Relaxed structures from a DFT study of HfCp2Me2 adsorbed on Ru(0001), with a full layer of H in fcc hollows

They can include metastable forms and reference structures, such as a clean host or a free molecule. Learned potentials proposed many of the starting structures, and made any amorphous part.

A slab (C12H32HfRu64), relaxed in r2SCAN+rVV10 with the first 32 atoms held:
109
Lattice="10.788 0 0 -5.394 9.3427 0 0 0 28" pbc="T T F"
Ru 0 1.557 5
Ru 2.697 1.557 5
Ru 5.394 1.557 5
Ru 8.091 1.557 5
Ru -1.349 3.893 5
Ru 1.349 3.893 5
Ru 4.045 3.893 5
Ru 6.743 3.893 5
Ru -2.697 6.229 5
Ru 0 6.229 5
Ru 2.697 6.229 5
Ru 5.394 6.229 5
Ru -4.045 8.564 5
Ru -1.349 8.564 5
Ru 1.349 8.564 5
Ru 4.045 8.564 5
Ru 1.349 0.779 7.126
Ru 4.045 0.779 7.126
Ru 6.743 0.779 7.126
Ru 9.44 0.779 7.126
Ru 0 3.114 7.126
Ru 2.697 3.114 7.126
Ru 5.394 3.114 7.126
Ru 8.091 3.114 7.126
Ru -1.349 5.45 7.126
Ru 1.349 5.45 7.126
Ru 4.045 5.45 7.126
Ru 6.743 5.45 7.126
Ru -2.697 7.786 7.126
Ru 0 7.786 7.126
Ru 2.697 7.786 7.126
Ru 5.394 7.786 7.126
Ru 0.005 1.554 9.232
Ru 2.702 1.554 9.231
Ru 5.399 1.554 9.231
Ru 8.096 1.554 9.234
Ru -1.343 3.89 9.232
Ru 1.353 3.89 9.231
Ru 4.051 3.891 9.233
Ru 6.748 3.89 9.232
Ru -2.692 6.226 9.231
Ru 0.005 6.226 9.232
Ru 2.703 6.226 9.233
Ru 5.399 6.226 9.235
Ru -4.04 8.561 9.231
Ru -1.343 8.562 9.233
Ru 1.353 8.562 9.232
Ru 4.051 8.562 9.233
Ru 1.355 0.772 11.337
Ru 4.055 0.773 11.336
Ru 6.75 0.774 11.338
Ru 9.448 0.775 11.339
Ru 0.006 3.11 11.335
Ru 2.705 3.112 11.336
Ru 5.403 3.112 11.335
Ru 8.098 3.111 11.339
Ru -1.342 5.447 11.338
Ru 1.357 5.446 11.335
Ru 4.053 5.447 11.338
Ru 6.752 5.446 11.338
Ru -2.69 7.78 11.338
Ru 0.007 7.783 11.338
Ru 2.706 7.782 11.338
Ru 5.402 7.782 11.338
H -1.338 2.332 12.375
H 1.363 2.325 12.364
H 4.052 2.336 12.358
H 6.755 2.329 12.372
H -2.686 4.665 12.376
H 0.007 4.665 12.367
H 2.692 4.651 12.368
H 5.418 4.66 12.368
H -4.038 6.997 12.376
H -1.336 7.002 12.376
H 1.361 7.004 12.369
H 4.055 7.019 12.37
H -5.38 9.34 12.377
H -2.69 9.336 12.371
H 0.01 9.338 12.378
H 2.707 9.337 12.375
H 3.94 5.383 14.238
H 5.169 3.055 14.413
H 1.287 5.656 14.436
H 2.91 1.601 14.48
H 0.748 3.027 14.54
C 3.519 1.871 15.33
C 4.718 2.62 15.292
C 1.066 5.087 15.326
C 4.057 5.563 15.315
C 0.801 3.7 15.383
H 5.135 5.57 15.515
H 3.665 6.567 15.51
Hf 3 3.994 16.528
C 5.201 2.739 16.613
C 1.035 5.593 16.643
C 3.271 1.518 16.682
C 0.596 3.353 16.744
H 6.078 3.291 16.917
H 1.238 6.613 16.932
H 2.442 0.927 17.042
H 0.356 2.37 17.119
C 4.314 2.052 17.47
C 0.735 4.526 17.518
H 4.404 1.975 18.542
C 3.569 4.788 18.544
H 0.656 4.592 18.592
H 4.659 4.806 18.657
H 3.203 5.813 18.669
H 3.175 4.209 19.387

A slab (C12H32HfRu64), relaxed in r2SCAN+rVV10 with the first 32 atoms held:
109
Lattice="10.788 0 0 -5.394 9.3427 0 0 0 28" pbc="T T F"
Ru 0 1.557 5
Ru 2.697 1.557 5
Ru 5.394 1.557 5
Ru 8.091 1.557 5
Ru -1.349 3.893 5
Ru 1.349 3.893 5
Ru 4.045 3.893 5
Ru 6.743 3.893 5
Ru -2.697 6.229 5
Ru 0 6.229 5
Ru 2.697 6.229 5
Ru 5.394 6.229 5
Ru -4.045 8.564 5
Ru -1.349 8.564 5
Ru 1.349 8.564 5
Ru 4.045 8.564 5
Ru 1.349 0.779 7.126
Ru 4.045 0.779 7.126
Ru 6.743 0.779 7.126
Ru 9.44 0.779 7.126
Ru 0 3.114 7.126
Ru 2.697 3.114 7.126
Ru 5.394 3.114 7.126
Ru 8.091 3.114 7.126
Ru -1.349 5.45 7.126
Ru 1.349 5.45 7.126
Ru 4.045 5.45 7.126
Ru 6.743 5.45 7.126
Ru -2.697 7.786 7.126
Ru 0 7.786 7.126
Ru 2.697 7.786 7.126
Ru 5.394 7.786 7.126
Ru 0.005 1.553 9.232
Ru 2.702 1.554 9.232
Ru 5.399 1.554 9.233
Ru 8.096 1.554 9.234
Ru -1.344 3.89 9.23
Ru 1.353 3.89 9.23
Ru 4.051 3.89 9.231
Ru 6.748 3.89 9.233
Ru -2.692 6.226 9.231
Ru 0.004 6.226 9.231
Ru 2.702 6.225 9.232
Ru 5.399 6.226 9.233
Ru -4.04 8.561 9.232
Ru -1.344 8.562 9.232
Ru 1.353 8.562 9.233
Ru 4.051 8.561 9.233
Ru 1.355 0.772 11.337
Ru 4.054 0.774 11.339
Ru 6.75 0.774 11.339
Ru 9.448 0.773 11.339
Ru 0.006 3.109 11.334
Ru 2.705 3.111 11.333
Ru 5.403 3.11 11.336
Ru 8.098 3.11 11.338
Ru -1.343 5.446 11.337
Ru 1.358 5.445 11.334
Ru 4.053 5.445 11.336
Ru 6.75 5.445 11.338
Ru -2.689 7.781 11.338
Ru 0.007 7.782 11.338
Ru 2.705 7.782 11.337
Ru 5.402 7.782 11.339
H -1.338 2.329 12.373
H 1.357 2.333 12.356
H 4.055 2.33 12.369
H 6.755 2.331 12.375
H -2.685 4.667 12.376
H 0.007 4.663 12.363
H 2.695 4.663 12.37
H 5.414 4.669 12.368
H -4.036 7.001 12.374
H -1.338 6.997 12.375
H 1.356 7 12.365
H 4.06 7.002 12.371
H -5.383 9.337 12.378
H -2.684 9.336 12.374
H 0.008 9.338 12.377
H 2.707 9.336 12.375
H 4.051 4.387 14.329
H 2.726 2.05 14.414
H 0.245 3.081 14.499
H 0.278 5.658 14.488
H 2.754 6.701 14.482
C 2.114 2.165 15.296
C 0.817 2.724 15.344
C 2.125 6.561 15.348
C 4.205 4.365 15.414
C 0.83 5.993 15.353
H 4.804 3.472 15.628
H 4.805 5.248 15.664
C 2.491 1.823 16.612
Hf 2.272 4.348 16.557
C 0.389 2.715 16.697
C 0.374 5.965 16.697
C 2.471 6.873 16.68
H 3.445 1.413 16.91
H -0.587 5.606 17.032
H 3.414 7.282 17.008
H -0.567 3.057 17.062
C 1.424 2.151 17.476
C 1.388 6.514 17.512
H 1.414 2.021 18.547
C 3.191 4.335 18.6
H 1.354 6.616 18.585
H 3.825 3.451 18.727
H 3.818 5.222 18.74
H 2.469 4.327 19.425

A slab (C12H32HfRu64), relaxed in r2SCAN+rVV10 with the first 32 atoms held:
109
Lattice="10.788 0 0 -5.394 9.3427 0 0 0 28" pbc="T T F"
Ru 0 1.557 5
Ru 2.697 1.557 5
Ru 5.394 1.557 5
Ru 8.091 1.557 5
Ru -1.349 3.893 5
Ru 1.349 3.893 5
Ru 4.045 3.893 5
Ru 6.743 3.893 5
Ru -2.697 6.229 5
Ru 0 6.229 5
Ru 2.697 6.229 5
Ru 5.394 6.229 5
Ru -4.045 8.564 5
Ru -1.349 8.564 5
Ru 1.349 8.564 5
Ru 4.045 8.564 5
Ru 1.349 0.779 7.126
Ru 4.045 0.779 7.126
Ru 6.743 0.779 7.126
Ru 9.44 0.779 7.126
Ru 0 3.114 7.126
Ru 2.697 3.114 7.126
Ru 5.394 3.114 7.126
Ru 8.091 3.114 7.126
Ru -1.349 5.45 7.126
Ru 1.349 5.45 7.126
Ru 4.045 5.45 7.126
Ru 6.743 5.45 7.126
Ru -2.697 7.786 7.126
Ru 0 7.786 7.126
Ru 2.697 7.786 7.126
Ru 5.394 7.786 7.126
Ru 0.006 1.554 9.232
Ru 2.702 1.555 9.232
Ru 5.398 1.554 9.231
Ru 8.096 1.555 9.233
Ru -1.343 3.891 9.232
Ru 1.353 3.89 9.235
Ru 4.051 3.891 9.234
Ru 6.747 3.891 9.232
Ru -2.692 6.227 9.231
Ru 0.005 6.226 9.231
Ru 2.702 6.225 9.235
Ru 5.4 6.226 9.231
Ru -4.039 8.562 9.231
Ru -1.345 8.561 9.231
Ru 1.353 8.561 9.232
Ru 4.051 8.561 9.232
Ru 1.356 0.775 11.338
Ru 4.053 0.776 11.338
Ru 6.749 0.774 11.337
Ru 9.448 0.775 11.337
Ru 0.007 3.11 11.337
Ru 2.704 3.11 11.336
Ru 5.403 3.11 11.336
Ru 8.098 3.11 11.337
Ru -1.34 5.445 11.338
Ru 1.356 5.446 11.338
Ru 4.053 5.446 11.335
Ru 6.749 5.446 11.338
Ru -2.689 7.782 11.338
Ru 0.009 7.78 11.338
Ru 2.705 7.784 11.336
Ru 5.401 7.781 11.338
H -1.338 2.33 12.375
H 1.351 2.326 12.371
H 4.064 2.326 12.368
H 6.752 2.33 12.374
H -2.688 4.669 12.373
H -0.004 4.657 12.37
H 2.705 4.666 12.351
H 5.418 4.656 12.366
H -4.04 6.998 12.376
H -1.334 7 12.376
H 1.354 7.016 12.365
H 4.061 7.017 12.364
H -5.382 9.335 12.374
H -2.686 9.34 12.375
H 0.008 9.335 12.374
H 2.707 9.339 12.375
C 3.879 5.241 14.926
H 4.92 5.525 14.879
C 2.776 6.122 14.917
H 2.823 7.2 14.889
H 3.969 3.011 15
C 3.378 3.914 14.997
C 1.967 3.984 15.016
C 1.596 5.346 14.975
H 0.587 5.729 15.017
H 1.29 3.146 15.074
H 5.38 3.135 17.151
Hf 2.821 4.987 17.179
H 1.029 7.167 17.202
H 5.872 5.776 17.257
H 0.178 4.041 17.365
H 2.622 7.833 17.531
H 1.218 2.662 17.696
C 1.965 6.981 17.741
C 4.935 3.836 17.84
C 1.099 3.736 17.876
C 5.193 5.23 17.895
H 1.744 7.011 18.814
C 4.006 3.527 18.858
H 0.938 3.86 18.952
C 4.429 5.773 18.952
H 3.591 2.553 19.065
H 4.395 6.811 19.242
C 3.689 4.724 19.538
H 2.98 4.824 20.345

A slab (C12H32HfRu64), relaxed in r2SCAN+rVV10 with the first 32 atoms held:
109
Lattice="10.788 0 0 -5.394 9.3427 0 0 0 28" pbc="T T F"
Ru 0 1.557 5
Ru 2.697 1.557 5
Ru 5.394 1.557 5
Ru 8.091 1.557 5
Ru -1.349 3.893 5
Ru 1.349 3.893 5
Ru 4.045 3.893 5
Ru 6.743 3.893 5
Ru -2.697 6.229 5
Ru 0 6.229 5
Ru 2.697 6.229 5
Ru 5.394 6.229 5
Ru -4.045 8.564 5
Ru -1.349 8.564 5
Ru 1.349 8.564 5
Ru 4.045 8.564 5
Ru 1.349 0.779 7.126
Ru 4.045 0.779 7.126
Ru 6.743 0.779 7.126
Ru 9.44 0.779 7.126
Ru 0 3.114 7.126
Ru 2.697 3.114 7.126
Ru 5.394 3.114 7.126
Ru 8.091 3.114 7.126
Ru -1.349 5.45 7.126
Ru 1.349 5.45 7.126
Ru 4.045 5.45 7.126
Ru 6.743 5.45 7.126
Ru -2.697 7.786 7.126
Ru 0 7.786 7.126
Ru 2.697 7.786 7.126
Ru 5.394 7.786 7.126
Ru 0.003 1.554 9.225
Ru 2.705 1.554 9.222
Ru 5.4 1.554 9.235
Ru 8.093 1.554 9.232
Ru -1.344 3.89 9.239
Ru 1.354 3.893 9.226
Ru 4.05 3.888 9.236
Ru 6.746 3.889 9.239
Ru -2.691 6.226 9.237
Ru 0.004 6.228 9.234
Ru 2.702 6.226 9.235
Ru 5.398 6.227 9.237
Ru -4.038 8.564 9.235
Ru -1.342 8.561 9.231
Ru 1.354 8.562 9.234
Ru 4.049 8.56 9.233
Ru 1.356 0.794 11.3
Ru 4.038 0.784 11.342
Ru 6.75 0.773 11.344
Ru 9.46 0.785 11.34
Ru 0.023 3.102 11.306
Ru 2.69 3.101 11.304
Ru 5.404 3.115 11.342
Ru 8.099 3.114 11.341
Ru -1.344 5.441 11.342
Ru 1.357 5.428 11.341
Ru 4.056 5.444 11.341
Ru 6.748 5.445 11.341
Ru -2.691 7.778 11.339
Ru 0.009 7.783 11.342
Ru 2.705 7.781 11.343
Ru 5.403 7.776 11.332
H 0.016 0.04 12.351
H 2.695 0.012 12.37
H 5.395 0 12.377
H -1.319 2.32 12.374
H 4.028 2.32 12.378
H 6.752 2.324 12.382
H 2.689 4.646 12.376
H -2.682 4.661 12.388
H 0.027 4.651 12.373
H 5.401 4.664 12.387
H -4.017 7 12.373
H -1.335 7.005 12.378
H 1.36 6.998 12.373
H 4.043 6.998 12.376
H 2.716 9.338 12.375
H 1.885 2.531 13.839
H 5.855 8.023 14.166
H 0.764 1.27 14.287
H -2.662 7.662 14.473
H 3.741 0.774 14.558
C 1.146 2.267 14.598
H 0.316 2.969 14.585
H 4.351 8.663 14.816
C 5.334 8.267 15.097
C 3.446 0.192 15.422
C -2.479 8.23 15.375
H 1.667 2.337 15.579
H 5.16 7.307 15.6
H 9.097 1.782 16.185
Hf 1.113 0.356 16.328
C -2.745 7.815 16.704
C 3.521 0.593 16.784
C 9.745 1.429 16.975
H -3.159 6.861 16.994
H 3.901 1.536 17.149
H 3.684 8.67 17.242
H 0.232 3.206 17.422
C 9.736 0.13 17.53
C -0.021 2.174 17.62
C -2.351 8.863 17.577
C -0.014 0.056 18.488
C 0.619 1.329 18.549
H -2.406 8.844 18.655
H 5.636 8.534 19.083
H 1.446 1.598 19.188

A slab (C12H32HfRu64), relaxed in rev-vdW-DF2 with the first 32 atoms held:
109
Lattice="10.8452 0 0 -5.4226 9.3922 0 0 0 28.1484" pbc="T T F"
Ru 0 1.565 5.027
Ru 2.711 1.565 5.027
Ru 5.423 1.565 5.027
Ru 8.134 1.565 5.027
Ru -1.356 3.914 5.027
Ru 1.356 3.914 5.027
Ru 4.066 3.914 5.027
Ru 6.779 3.914 5.027
Ru -2.711 6.262 5.027
Ru 0 6.262 5.027
Ru 2.711 6.262 5.027
Ru 5.423 6.262 5.027
Ru -4.066 8.609 5.027
Ru -1.356 8.609 5.027
Ru 1.356 8.609 5.027
Ru 4.066 8.609 5.027
Ru 1.356 0.783 7.164
Ru 4.066 0.783 7.164
Ru 6.779 0.783 7.164
Ru 9.49 0.783 7.164
Ru 0 3.131 7.164
Ru 2.711 3.131 7.164
Ru 5.423 3.131 7.164
Ru 8.134 3.131 7.164
Ru -1.356 5.479 7.164
Ru 1.356 5.479 7.164
Ru 4.066 5.479 7.164
Ru 6.779 5.479 7.164
Ru -2.711 7.827 7.164
Ru 0 7.827 7.164
Ru 2.711 7.827 7.164
Ru 5.423 7.827 7.164
Ru 0.005 1.562 9.28
Ru 2.717 1.562 9.279
Ru 5.428 1.562 9.28
Ru 8.139 1.562 9.282
Ru -1.351 3.911 9.281
Ru 1.36 3.911 9.279
Ru 4.072 3.912 9.28
Ru 6.784 3.911 9.28
Ru -2.706 6.259 9.28
Ru 0.005 6.26 9.28
Ru 2.717 6.259 9.281
Ru 5.427 6.259 9.282
Ru -4.062 8.606 9.28
Ru -1.351 8.607 9.282
Ru 1.36 8.607 9.28
Ru 4.072 8.607 9.282
Ru 1.362 0.777 11.396
Ru 4.075 0.778 11.395
Ru 6.785 0.778 11.396
Ru 9.497 0.779 11.398
Ru 0.005 3.127 11.394
Ru 2.719 3.128 11.394
Ru 5.431 3.128 11.393
Ru 8.141 3.127 11.397
Ru -1.349 5.475 11.396
Ru 1.363 5.475 11.394
Ru 4.074 5.476 11.397
Ru 6.787 5.475 11.396
Ru -2.705 7.822 11.397
Ru 0.007 7.824 11.398
Ru 2.719 7.823 11.397
Ru 5.43 7.823 11.397
H -1.346 2.344 12.443
H 1.37 2.339 12.432
H 4.073 2.349 12.43
H 6.789 2.342 12.439
H -2.702 4.691 12.444
H 0.007 4.69 12.437
H 2.708 4.679 12.437
H 5.443 4.687 12.435
H -4.06 7.035 12.444
H -1.345 7.039 12.443
H 1.367 7.038 12.441
H 4.076 7.053 12.439
H -5.41 9.39 12.444
H -2.704 9.387 12.441
H 0.008 9.388 12.445
H 2.721 9.387 12.443
H 3.986 5.431 14.345
H 5.35 3.153 14.505
H 0.994 2.852 14.648
H 1.313 5.532 14.571
H 3.21 1.515 14.676
C 4.953 2.712 15.416
C 4.09 5.621 15.43
C 3.818 1.865 15.508
C 0.991 3.522 15.505
C 1.141 4.933 15.462
H 5.171 5.711 15.634
H 3.618 6.6 15.629
C 5.46 2.912 16.723
Hf 3.154 3.979 16.665
C 1.062 5.422 16.789
C 3.632 1.535 16.881
C 0.807 3.144 16.866
H 6.303 3.545 16.988
H 1.177 6.46 17.092
H 0.642 2.134 17.23
H 2.86 0.884 17.282
C 4.652 2.179 17.627
C 0.848 4.321 17.655
H 4.777 2.137 18.706
H 0.754 4.37 18.736
C 3.656 4.834 18.686
H 4.748 4.947 18.795
H 3.199 5.832 18.802
H 3.312 4.226 19.541

A slab (C12H32HfRu64), relaxed in vdW-DF2 with the first 32 atoms held:
109
Lattice="11.1785 0 0 -5.5893 9.6809 0 0 0 29.0136" pbc="T T F"
Ru 0 1.613 5.181
Ru 2.795 1.613 5.181
Ru 5.589 1.613 5.181
Ru 8.384 1.613 5.181
Ru -1.398 4.034 5.181
Ru 1.398 4.034 5.181
Ru 4.191 4.034 5.181
Ru 6.987 4.034 5.181
Ru -2.795 6.455 5.181
Ru 0 6.455 5.181
Ru 2.795 6.455 5.181
Ru 5.589 6.455 5.181
Ru -4.191 8.874 5.181
Ru -1.398 8.874 5.181
Ru 1.398 8.874 5.181
Ru 4.191 8.874 5.181
Ru 1.398 0.807 7.384
Ru 4.191 0.807 7.384
Ru 6.987 0.807 7.384
Ru 9.782 0.807 7.384
Ru 0 3.227 7.384
Ru 2.795 3.227 7.384
Ru 5.589 3.227 7.384
Ru 8.384 3.227 7.384
Ru -1.398 5.647 7.384
Ru 1.398 5.647 7.384
Ru 4.191 5.647 7.384
Ru 6.987 5.647 7.384
Ru -2.795 8.068 7.384
Ru 0 8.068 7.384
Ru 2.795 8.068 7.384
Ru 5.589 8.068 7.384
Ru 0.006 1.61 9.566
Ru 2.8 1.61 9.564
Ru 5.595 1.61 9.565
Ru 8.389 1.61 9.568
Ru -1.392 4.031 9.566
Ru 1.402 4.031 9.564
Ru 4.198 4.032 9.565
Ru 6.993 4.031 9.566
Ru -2.789 6.452 9.566
Ru 0.005 6.452 9.565
Ru 2.8 6.452 9.566
Ru 5.595 6.451 9.567
Ru -4.186 8.871 9.565
Ru -1.392 8.871 9.567
Ru 1.402 8.871 9.566
Ru 4.198 8.872 9.567
Ru 1.403 0.802 11.748
Ru 4.199 0.802 11.746
Ru 6.993 0.803 11.748
Ru 9.788 0.804 11.749
Ru 0.005 3.224 11.744
Ru 2.801 3.225 11.744
Ru 5.597 3.225 11.743
Ru 8.39 3.224 11.749
Ru -1.392 5.644 11.747
Ru 1.404 5.644 11.743
Ru 4.198 5.645 11.744
Ru 6.994 5.644 11.748
Ru -2.789 8.063 11.748
Ru 0.007 8.065 11.749
Ru 2.801 8.065 11.748
Ru 5.596 8.065 11.748
H 0.009 -0.001 12.772
H -1.391 2.418 12.771
H 1.407 2.415 12.764
H 4.195 2.422 12.76
H 6.992 2.417 12.768
H -2.788 4.837 12.772
H 0.005 4.837 12.763
H 2.791 4.827 12.763
H 5.604 4.833 12.763
H -4.187 7.254 12.772
H -1.39 7.258 12.771
H 1.405 7.255 12.771
H 4.198 7.269 12.763
H -2.789 9.679 12.771
H 0.005 9.678 12.773
H 2.801 9.678 12.771
H 4.054 5.7 14.837
H 5.505 3.335 14.999
H 1.253 5.65 15.007
H 3.401 1.656 15.131
H 1.023 2.966 15.098
C 5.102 2.891 15.895
C 0.995 3.636 15.943
C 1.1 5.055 15.893
C 4.128 5.874 15.918
C 3.981 2.018 15.967
H 3.627 6.827 16.125
H 5.193 5.992 16.152
Hf 3.208 4.173 17.138
C 5.587 3.095 17.215
C 0.991 5.552 17.22
C 3.781 1.674 17.339
C 0.809 3.26 17.308
H 6.414 3.73 17.493
H 1.058 6.588 17.515
H 3.025 1.006 17.721
H 0.67 2.254 17.674
C 4.778 2.338 18.106
C 0.802 4.445 18.093
H 4.893 2.287 19.177
H 0.69 4.496 19.164
C 3.679 5.064 19.184
H 4.759 5.207 19.3
H 3.198 6.043 19.294
H 3.344 4.446 20.026
